Relaxed structures: P4/nmm SrHBr(001) on P-42m AgIn5Se8(001)

4 cells of SrHBr(001) on 2 of AgIn5Se8(001), with [110] along [010]; the film is strained by −2.5% and −2.5% in the plane and +3.7% along its normal. The learned potential PET-MAD placed the film on the substrate, for up to three pairs of terminations. DFT then relaxed up to 6 Å on each side of the interface, with the rest of the substrate held and the rest of the film rigid, and the same atoms of each slab alone.

The interface (4 Ag, 24 Br, 24 H, 20 In, 32 Se and 24 Sr atoms), relaxed in r2SCAN+rVV10:
128
Lattice="0 5.8092 0 -11.6184 0 0 0 0 57.6" pbc="T T F"
Ag -0.003 0.003 6.918
Se -4.375 4.37 7.05
Se -7.252 1.457 7.055
Se -1.731 1.735 7.115
Se -9.887 4.085 7.114
In -8.605 0.021 8.613
In -5.807 2.91 8.556
In -3.013 5.795 8.61
In -11.617 2.909 8.659
Se -10.284 1.287 10.288
Se -4.516 1.35 10.309
Se -7.105 4.465 10.312
Se -1.339 4.527 10.288
In -8.714 2.905 11.621
In -2.905 2.905 11.621
Se -7.115 1.306 12.928
Se -1.306 1.306 12.928
Se -10.313 4.504 12.928
Se -4.504 4.504 12.928
In -8.714 0 14.609
In -2.905 0 14.609
In -5.809 2.905 14.609
In 0 2.905 14.609
Se -10.017 1.601 16.124
Se -4.208 1.601 16.124
Se -7.41 4.208 16.124
Se -1.601 4.208 16.124
Ag -5.809 0 17.488
Ag 0 0 17.488
Se -7.41 1.601 18.851
Se -1.601 1.601 18.851
Se -10.017 4.208 18.851
Se -4.208 4.208 18.851
In -8.714 0 20.366
In -2.905 0 20.366
In -5.809 2.905 20.366
In 0 2.905 20.366
Se -10.313 1.306 22.047
Se -4.504 1.306 22.047
Se -7.115 4.504 22.047
Se -1.306 4.504 22.047
In -8.714 2.905 23.355
In -2.905 2.905 23.355
Se -7.137 1.273 24.658
Se -1.284 1.346 24.653
Se -10.331 4.465 24.653
Se -4.478 4.539 24.659
In -8.802 0.017 26.338
In -5.807 2.905 26.27
In -2.813 5.795 26.338
In -11.616 2.905 26.414
Se -4.067 1.748 27.78
Se -7.547 4.063 27.78
Se -10.183 1.431 27.893
Se -1.431 4.38 27.893
Ag -5.807 0.001 28.189
Br -7.23 1.442 30.397
Br -1.473 1.46 30.393
Br -10.14 4.353 30.393
Br -4.383 4.372 30.397
Sr -10.177 1.45 31.596
Sr -1.436 4.364 31.596
Sr -4.341 1.459 31.678
Sr -7.272 4.354 31.678
H -11.616 0.002 33.005
H -8.714 0.012 33.017
H -5.806 0.002 33.034
H -11.616 2.907 33.002
H -8.711 2.888 33.014
H -5.806 2.907 33.03
H -2.902 2.926 33.014
H -2.9 5.802 33.017
Sr -7.266 1.452 34.427
Sr -1.442 1.456 34.395
Sr -10.171 4.358 34.396
Sr -4.347 4.361 34.427
Br -10.163 1.455 35.617
Br -4.354 1.455 35.617
Br -7.259 4.359 35.617
Br -1.45 4.359 35.617
Br -7.257 1.454 37.879
Br -1.448 1.454 37.879
Br -10.162 4.359 37.879
Br -4.353 4.359 37.879
Sr -10.163 1.453 39.099
Sr -4.354 1.453 39.099
Sr -7.258 4.358 39.099
Sr -1.449 4.358 39.099
H -11.616 0 40.503
H -8.713 0.001 40.504
H -5.806 0 40.503
H -2.903 0.001 40.504
H -11.617 2.906 40.504
H -8.711 2.905 40.503
H -5.808 2.906 40.504
H -2.902 2.905 40.503
Sr -7.259 1.454 41.907
Sr -1.45 1.454 41.907
Sr -10.164 4.359 41.907
Sr -4.354 4.359 41.907
Br -10.163 1.455 43.128
Br -4.354 1.455 43.128
Br -7.259 4.359 43.128
Br -1.45 4.359 43.128
Br -7.257 1.454 45.389
Br -1.448 1.454 45.389
Br -10.162 4.359 45.389
Br -4.353 4.359 45.389
Sr -10.168 1.455 46.625
Sr -4.359 1.455 46.625
Sr -7.263 4.36 46.625
Sr -1.454 4.36 46.625
H -8.712 0.003 48.017
H -5.811 0.002 48.017
H -2.903 0.003 48.017
H -0.002 0.002 48.017
H -11.616 2.907 48.017
H -8.716 2.906 48.017
H -5.807 2.907 48.017
H -2.906 2.906 48.017
Sr -7.259 1.456 49.4
Sr -1.449 1.456 49.4
Sr -10.163 4.361 49.4
Sr -4.354 4.361 49.4
Br -10.163 1.458 50.735
Br -4.354 1.458 50.735
Br -7.258 4.362 50.735
Br -1.449 4.362 50.735

The strained slab of P4/nmm SrHBr(001) alone (24 Br, 24 H and 24 Sr atoms), relaxed in r2SCAN+rVV10:
72
Lattice="0 5.8092 0 -11.6184 0 0 0 0 33.6" pbc="T T F"
Br -7.257 1.456 6.603
Br -1.448 1.456 6.604
Br -10.162 4.361 6.604
Br -4.353 4.36 6.603
Sr -10.162 1.456 7.911
Sr -4.353 1.456 7.909
Sr -7.258 4.36 7.909
Sr -1.448 4.361 7.91
H -11.615 0.003 9.299
H -8.71 0.003 9.299
H -5.805 0.002 9.298
H -2.901 0.003 9.298
H -11.615 2.908 9.299
H -8.71 2.907 9.299
H -5.806 2.907 9.298
H -2.901 2.907 9.298
Sr -7.257 1.454 10.692
Sr -1.448 1.455 10.692
Sr -10.162 4.359 10.693
Sr -4.353 4.359 10.692
Br -10.162 1.453 11.913
Br -4.353 1.453 11.913
Br -7.257 4.358 11.913
Br -1.448 4.358 11.913
Br -7.256 1.453 14.174
Br -1.447 1.453 14.174
Br -10.16 4.357 14.174
Br -4.351 4.357 14.174
Sr -10.161 1.452 15.395
Sr -4.352 1.452 15.395
Sr -7.257 4.356 15.395
Sr -1.448 4.356 15.395
H -8.711 0 16.799
H -2.902 0 16.799
H -11.616 2.904 16.799
H -8.71 2.903 16.798
H -5.806 2.904 16.799
H -2.9 2.903 16.798
H -11.614 5.808 16.798
H -5.805 5.808 16.798
Sr -7.257 1.453 18.202
Sr -1.448 1.453 18.202
Sr -10.162 4.357 18.202
Sr -4.353 4.357 18.202
Br -10.162 1.453 19.423
Br -4.353 1.453 19.423
Br -7.257 4.358 19.423
Br -1.448 4.358 19.423
Br -7.256 1.453 21.684
Br -1.447 1.453 21.684
Br -10.16 4.357 21.684
Br -4.351 4.357 21.684
Sr -10.166 1.454 22.92
Sr -4.357 1.454 22.92
Sr -7.262 4.358 22.92
Sr -1.452 4.358 22.92
H -8.71 0.001 24.312
H -5.809 0 24.313
H -2.901 0.001 24.312
H 0 0 24.313
H -11.615 2.906 24.312
H -8.714 2.905 24.313
H -5.806 2.906 24.312
H -2.905 2.905 24.313
Sr -7.257 1.455 25.695
Sr -1.448 1.455 25.695
Sr -10.162 4.359 25.695
Sr -4.353 4.359 25.695
Br -10.162 1.456 27.03
Br -4.352 1.456 27.03
Br -7.257 4.361 27.03
Br -1.448 4.361 27.03
